Relaxed structures: P42/mnm RuO2(101) on P4/mmm MnPt(101)

2 cells of RuO2(101) on 2 of MnPt(101), with [10-1] along [010]; the film is strained by +3.8% and +3.3% in the plane and −2.8% along its normal. The learned potential PET-MAD placed the film on the substrate, for up to three pairs of terminations. DFT then relaxed up to 6 Å on each side of the interface, with the rest of the substrate held and the rest of the film rigid, and the same atoms of each slab alone.

The interface (24 Mn, 40 O, 24 Pt and 20 Ru atoms), relaxed in r2SCAN+rVV10:
108
Lattice="-2.9508 4.8195 0 -7.8716 -4.8195 0 0 0 38.4" pbc="T T F"
Mn -7.377 -4.517 7.25
Mn -8.852 -2.107 7.25
Pt -6.147 -2.107 7.25
Mn -3.441 -2.107 7.25
Pt -7.622 0.303 7.25
Mn -4.917 0.303 7.25
Pt -2.211 0.303 7.25
Pt -3.686 2.713 7.25
Pt -8.607 -3.613 9.484
Mn -5.902 -3.613 9.484
Pt -10.083 -1.204 9.484
Mn -7.377 -1.204 9.484
Pt -4.671 -1.204 9.484
Mn -1.966 -1.204 9.484
Pt -6.147 1.206 9.484
Mn -3.441 1.206 9.484
Pt -7.132 -2.71 11.718
Mn -4.426 -2.71 11.718
Pt -8.607 -0.3 11.718
Mn -5.902 -0.3 11.718
Pt -3.196 -0.3 11.718
Mn -0.49 -0.3 11.718
Pt -4.671 2.11 11.718
Mn -1.966 2.11 11.718
Mn -8.373 -1.818 13.944
Pt -5.67 -1.822 13.94
Mn -9.843 0.586 13.943
Mn -4.437 0.592 13.944
Pt -1.734 0.588 13.94
Mn -5.907 2.996 13.944
Pt -7.137 0.597 13.95
Pt -3.201 3.006 13.95
Pt -8.142 -3.342 16.147
Pt -4.206 -0.932 16.147
Pt -9.618 -0.927 16.199
Mn -6.913 -0.912 16.16
Mn -8.372 1.486 16.174
Pt -5.683 1.482 16.2
Mn -2.978 1.497 16.16
Mn -4.436 3.895 16.175
Pt -6.656 -2.451 18.298
Pt -2.72 -0.04 18.298
Pt -8.155 -0.056 18.375
Mn -5.442 -0.095 18.4
Mn -1.506 2.314 18.399
Pt -4.218 2.354 18.375
Mn -3.913 -2.395 18.491
Mn -10.799 0.013 18.489
O -6.707 1.115 19.925
O -2.771 3.526 19.927
O -4.79 -1.022 19.959
O -0.855 1.389 19.96
Ru -5.438 -2.818 20.697
Ru -8.743 -1.532 20.707
Ru -1.502 -0.408 20.697
Ru -4.807 0.878 20.707
O -7.006 -1.805 21.43
O -8.939 0.325 21.419
O -3.071 0.605 21.43
O -5.003 2.735 21.419
O -4.759 -2.106 22.436
O -9.696 -1.83 22.436
O -0.824 0.303 22.436
O -5.76 0.579 22.437
Ru -6.353 -1.169 23.161
Ru -9.806 0.025 23.159
Ru -2.418 1.24 23.161
Ru -5.872 2.435 23.158
O -6.972 -2.905 23.893
O -3.037 -0.494 23.893
O -7.986 -0.208 23.894
O -4.051 2.201 23.893
O -5.708 -0.558 24.935
O -10.649 -0.27 24.933
O -1.772 1.85 24.936
O -6.712 2.14 24.934
Ru -7.819 -3.213 25.647
Ru -3.883 -0.803 25.647
Ru -7.326 0.402 25.646
Ru -3.39 2.812 25.646
O -5.972 -3.421 26.352
O -7.979 -1.329 26.354
O -2.036 -1.011 26.352
O -4.043 1.08 26.354
O -8.66 -3.502 27.401
O -4.724 -1.093 27.401
O -6.683 1.026 27.403
O -2.748 3.435 27.403
Ru -5.313 -2.816 28.126
Ru -8.817 -1.649 28.127
Ru -1.378 -0.406 28.126
Ru -4.881 0.761 28.127
O -6.972 -1.897 28.806
O -8.878 0.245 28.806
O -3.037 0.512 28.806
O -4.942 2.655 28.806
O -4.578 -2.241 29.886
O -0.643 0.169 29.886
O -5.729 0.368 29.888
O -1.793 2.778 29.888
Ru -6.428 -1.346 30.541
Ru -9.618 0.013 30.54
Ru -2.492 1.064 30.541
Ru -5.682 2.423 30.54
O -6.706 -3.07 31.226
O -2.77 -0.66 31.226
O -7.958 -0.522 31.229
O -4.022 1.888 31.229

The strained slab of P42/mnm RuO2(101) alone (40 O and 20 Ru atoms), relaxed in r2SCAN+rVV10:
60
Lattice="-2.9508 4.8195 0 -7.8716 -4.8195 0 0 0 25.6" pbc="T T F"
O -8.434 -3.587 7.222
O -4.499 -1.178 7.224
O -6.202 1.092 7.222
O -2.266 3.502 7.223
Ru -4.774 -2.898 7.911
Ru -8.48 -1.853 7.912
Ru -0.839 -0.488 7.911
Ru -4.544 0.557 7.912
O -6.632 -1.998 8.573
O -8.436 0.21 8.573
O -2.695 0.41 8.574
O -4.502 2.619 8.573
O -4.256 -2.296 9.641
O -9.252 -2.042 9.642
O -0.32 0.114 9.641
O -5.316 0.367 9.642
Ru -5.912 -1.382 10.323
Ru -9.313 -0.151 10.323
Ru -1.976 1.027 10.324
Ru -5.377 2.258 10.323
O -6.502 -3.103 11.052
O -2.566 -0.693 11.052
O -7.513 -0.409 11.051
O -3.577 2.001 11.051
O -5.232 -0.776 12.086
O -10.162 -0.481 12.085
O -1.296 1.634 12.086
O -6.226 1.929 12.085
Ru -7.349 -3.407 12.805
Ru -3.413 -0.998 12.805
Ru -6.857 0.207 12.804
Ru -2.921 2.617 12.804
O -7.51 -1.524 13.512
O -3.574 0.886 13.512
O -8.453 1.204 13.51
O -4.518 3.614 13.51
O -8.191 -3.697 14.559
O -4.255 -1.287 14.559
O -6.214 0.831 14.56
O -2.278 3.241 14.56
Ru -8.347 -1.843 15.284
Ru -4.411 0.567 15.284
Ru -7.795 1.809 15.284
Ru -3.859 4.219 15.284
O -6.503 -2.092 15.964
O -8.409 0.05 15.963
O -2.567 0.318 15.964
O -4.473 2.46 15.963
O -4.109 -2.436 17.044
O -9.195 -2.237 17.046
O -0.173 -0.026 17.044
O -5.259 0.173 17.046
Ru -5.959 -1.54 17.699
Ru -9.149 -0.182 17.698
Ru -2.023 0.869 17.699
Ru -5.213 2.228 17.698
O -6.236 -3.265 18.383
O -2.3 -0.855 18.383
O -7.489 -0.717 18.387
O -3.553 1.693 18.387
